Relaxed surfaces of MgSi2C2 (R-3m)

Miller indices refer to the conventional cell with roughly a = 3.1 Å, c = 18.6 Å. A slab's termination, or an adsorbate's site, needn't be the most stable one. Unless it was free, the lattice is the bulk crystal's, which may come from another functional.

A (0001) slab (8 C, 4 Mg and 8 Si atoms), relaxed in r2SCAN:
20
Lattice="3.0613 0 0 0 5.3023 0 0 0 28.1935" pbc="T T F"
Mg 0 0.123 7.421
C 1.531 4.472 8.797
C 0 1.742 8.921
Si 0 3.518 9.362
Si 1.531 0.917 9.525
Si 0 3.546 11.792
Si 1.531 0.874 11.868
C 1.531 2.659 12.498
C 0 5.296 12.543
Mg 0 1.782 14.1
Mg 1.531 4.404 14.094
C 1.531 0.89 15.65
C 0 3.527 15.695
Si 0 0.009 16.325
Si 1.531 2.64 16.402
Si 0 5.269 18.668
Si 1.531 2.668 18.831
C 1.531 4.444 19.273
C 0 1.714 19.397
Mg 1.531 0.761 20.772

A (0001) slab (4 C, 2 Mg and 4 Si atoms), relaxed in r2SCAN with the first 4 atoms held:
10
Lattice="3.0613 0 0 -1.5306 2.6512 0 0 0 26.606" pbc="T T F"
Si 1.531 0.884 11.815
C 0 0 12.509
Mg 0 1.767 14.097
C 1.531 0.884 15.684
Mg 0 0 7.081
C 0 1.767 8.772
Si 1.531 0.884 9.442
Si 0 0 16.357
Si 0 0 18.808
C 0 1.767 19.018
